Relaxed surfaces of NaLiBi2O6 (P-1)

Miller indices refer to the conventional cell with roughly a = 5.5 Å, b = 5.5 Å, c = 10.4 Å, alpha = 93.4°, beta = 95.9°, gamma = 120.0°. A slab's termination, or an adsorbate's site, needn't be the most stable one. Unless it was free, the lattice is the bulk crystal's, which may come from another functional.

A (100) slab (8 Bi, 4 Li, 4 Na and 24 O atoms), relaxed in r2SCAN with the first 20 atoms held:
40
Lattice="5.5864 0 0 -0.6524 10.2546 0 0 0 25.4736" pbc="T T F"
Li 2.19 4.657 10.408
O 0.135 5.107 10.546
O 4.271 7.446 10.848
Na 2.136 8.434 11.075
O 1.14 0.058 11.598
Bi 2.813 1.367 11.65
O 4.665 2.315 11.9
O 3.136 4.903 12.14
Bi 4.912 6.092 12.309
O 1.103 7.129 12.722
O 3.175 10.108 12.752
Bi 0.018 0.89 13.165
O 1.794 2.079 13.334
O 0.265 4.667 13.574
Bi 2.117 5.615 13.823
O 3.791 6.924 13.876
Na 2.143 8.803 14.398
O 0.007 9.791 14.626
O 4.796 1.875 14.928
Li 2.741 2.325 15.066
O 0.386 5.592 7.526
Bi 2.118 6.903 7.572
O 3.95 7.973 7.996
O 3.07 5.498 8.811
Bi 4.921 6.444 9.099
O 1.008 7.788 9.098
Na 4.942 9.626 9.671
O 3.528 0.261 10.067
O 1.937 2.763 10.451
Li 0.115 3.178 10.636
Li 4.815 3.804 14.838
O 2.994 4.219 15.023
O 1.402 6.721 15.407
Na 4.923 7.611 15.803
Bi 0.01 0.538 16.374
O 3.27 9.449 16.376
O 1.861 1.485 16.663
O 0.328 9.264 17.478
Bi 2.813 0.079 17.902
O 4.545 1.39 17.948

A (100) slab with OH added as an adsorbate (8 Bi, 1 H, 4 Li, 4 Na and 25 O atoms), relaxed in r2SCAN with the first 28 atoms held:
42
Lattice="5.5864 0 0 -0.6524 10.2546 0 0 0 25.4736" pbc="T T F"
O 0.386 5.592 6.276
Bi 2.118 6.903 6.322
O 3.95 7.973 6.746
O 3.07 5.498 7.561
Bi 4.921 6.444 7.849
O 1.008 7.788 7.848
Na 4.942 9.626 8.421
O 3.528 0.261 8.817
O 1.937 2.763 9.201
Li 2.19 4.657 9.158
O 0.135 5.107 9.296
Li 0.115 3.178 9.386
O 4.271 7.446 9.598
Na 2.136 8.434 9.825
O 1.14 0.058 10.348
Bi 2.813 1.367 10.4
O 4.665 2.315 10.65
O 3.136 4.903 10.89
Bi 4.912 6.092 11.059
O 1.103 7.129 11.472
O 3.175 10.108 11.502
Bi 0.018 0.89 11.915
O 1.794 2.079 12.084
O 0.265 4.667 12.324
Bi 2.117 5.615 12.573
O 3.791 6.924 12.626
Na 2.143 8.803 13.148
O 0.007 9.791 13.376
Li 4.795 3.629 13.404
O 4.749 1.816 13.65
Li 2.701 2.143 13.844
O 3.019 4.171 13.936
O 1.443 6.636 14.484
Na 4.743 7.666 14.729
H 2.918 4.546 14.823
Bi -0.018 0.5 15.148
O 3.199 9.445 15.121
O 1.823 1.469 15.449
O 2.374 6.587 15.408
O 0.293 9.2 16.156
O 4.513 1.414 16.636
Bi 2.774 0.045 16.713

A (100) slab with OH added as an adsorbate (8 Bi, 1 H, 4 Li, 4 Na and 25 O atoms), relaxed in r2SCAN with the first 28 atoms held:
42
Lattice="5.5864 0 0 -0.6524 10.2546 0 0 0 25.4736" pbc="T T F"
O 0.386 5.592 6.276
Bi 2.118 6.903 6.322
O 3.95 7.973 6.746
O 3.07 5.498 7.561
Bi 4.921 6.444 7.849
O 1.008 7.788 7.848
Na 4.942 9.626 8.421
O 3.528 0.261 8.817
O 1.937 2.763 9.201
Li 2.19 4.657 9.158
O 0.135 5.107 9.296
Li 0.115 3.178 9.386
O 4.271 7.446 9.598
Na 2.136 8.434 9.825
O 1.14 0.058 10.348
Bi 2.813 1.367 10.4
O 4.665 2.315 10.65
O 3.136 4.903 10.89
Bi 4.912 6.092 11.059
O 1.103 7.129 11.472
O 3.175 10.108 11.502
Bi 0.018 0.89 11.915
O 1.794 2.079 12.084
O 0.265 4.667 12.324
Bi 2.117 5.615 12.573
O 3.791 6.924 12.626
Na 2.143 8.803 13.148
O 0.007 9.791 13.376
Li 4.378 3.495 12.54
O 4.733 1.863 13.59
O 3.044 4.259 13.701
Li 2.561 2.463 13.954
H -0.058 5.164 14.212
O 1.217 6.58 14.38
Na 4.749 7.738 14.676
O 0.278 5.7 14.971
Bi 5.516 0.577 15.104
O 3.175 9.479 15.113
O 1.76 1.531 15.445
O 0.235 9.3 16.202
O 4.449 1.446 16.636
Bi 2.727 0.111 16.665

A (100) slab (8 Bi, 4 Li, 4 Na and 24 O atoms), relaxed in r2SCAN with the first 28 atoms held:
40
Lattice="5.5864 0 0 -0.6524 10.2546 0 0 0 25.4736" pbc="T T F"
O 0.386 5.592 6.276
Bi 2.118 6.903 6.322
O 3.95 7.973 6.746
O 3.07 5.498 7.561
Bi 4.921 6.444 7.849
O 1.008 7.788 7.848
Na 4.942 9.626 8.421
O 3.528 0.261 8.817
O 1.937 2.763 9.201
Li 2.19 4.657 9.158
O 0.135 5.107 9.296
Li 0.115 3.178 9.386
O 4.271 7.446 9.598
Na 2.136 8.434 9.825
O 1.14 0.058 10.348
Bi 2.813 1.367 10.4
O 4.665 2.315 10.65
O 3.136 4.903 10.89
Bi 4.912 6.092 11.059
O 1.103 7.129 11.472
O 3.175 10.108 11.502
Bi 0.018 0.89 11.915
O 1.794 2.079 12.084
O 0.265 4.667 12.324
Bi 2.117 5.615 12.573
O 3.791 6.924 12.626
Na 2.143 8.803 13.148
O 0.007 9.791 13.376
Li 4.786 3.788 13.556
O 4.78 1.858 13.668
Li 2.634 2.382 13.847
O 2.982 4.234 13.789
O 1.395 6.734 14.146
Na 4.915 7.596 14.552
Bi -0.017 0.528 15.121
O 3.244 9.446 15.13
O 1.822 1.493 15.427
O 0.306 9.264 16.234
Bi 2.786 0.084 16.654
O 4.518 1.391 16.692

A (100) slab (8 Bi, 4 Li, 4 Na and 24 O atoms), relaxed in HSE06+D4 with the first 28 atoms held:
40
Lattice="5.5864 0 0 -0.6524 10.2546 0 0 0 25.4736" pbc="T T F"
O 0.386 5.592 6.276
Bi 2.118 6.903 6.322
O 3.95 7.973 6.746
O 3.07 5.498 7.561
Bi 4.921 6.444 7.849
O 1.008 7.788 7.848
Na 4.942 9.626 8.421
O 3.528 0.261 8.817
O 1.937 2.763 9.201
Li 2.19 4.657 9.158
O 0.135 5.107 9.296
Li 0.115 3.178 9.386
O 4.271 7.446 9.598
Na 2.136 8.434 9.825
O 1.14 0.058 10.348
Bi 2.813 1.367 10.4
O 4.665 2.315 10.65
O 3.136 4.903 10.89
Bi 4.912 6.092 11.059
O 1.103 7.129 11.472
O 3.175 10.108 11.502
Bi 0.018 0.89 11.915
O 1.794 2.079 12.084
O 0.265 4.667 12.324
Bi 2.117 5.615 12.573
O 3.791 6.924 12.626
Na 2.143 8.803 13.148
O 0.007 9.791 13.376
Li 4.722 3.776 13.457
O 4.806 1.852 13.668
Li 2.531 2.502 13.804
O 2.971 4.293 13.811
O 1.375 6.795 14.091
Na 4.878 7.526 14.5
Bi -0.005 0.539 15.07
O 3.272 9.469 15.112
O 1.806 1.531 15.362
O 0.347 9.373 16.308
Bi 2.801 0.161 16.545
O 4.527 1.354 16.687
